Relaxed structures from a DFT study of a free-standing (0001) film of 2 cation layers cut from wurtzite (P63mc) ZnO; 2×2 cell, with 1 × (O²⁻ added on the positive face and O²⁻ taken off on the negative face) per 36 Å² cell, faces named by its polarization as cut

They can include metastable forms, forms that only their symmetry keeps from distorting, and reference structures, such as a clean host or a free molecule. Many lattices were held, and may come from another functional. Learned potentials proposed many of the starting structures, and made any amorphous part.

A film (8 O and 8 Zn atoms), relaxed in r2SCAN+rVV10:
16
Lattice="6.4613 0 0 3.2307 5.5957 0 0 0 17.3" pbc="T T F"
O 6.397 2.01 7.003
Zn 6.397 3.844 7.23
Zn 1.51 1.13 7.518
Zn 4.822 1.129 7.518
O 3.167 2.038 7.454
O 4.827 4.82 7.543
O 7.967 4.819 7.545
Zn 3.166 3.916 7.561
Zn 3.167 2.05 9.746
O 1.505 1.148 9.761
O 4.827 1.146 9.765
Zn 4.823 4.838 9.786
Zn 7.974 4.836 9.788
O 3.168 3.927 9.855
Zn 6.396 2.122 10.076
O 6.398 3.956 10.297
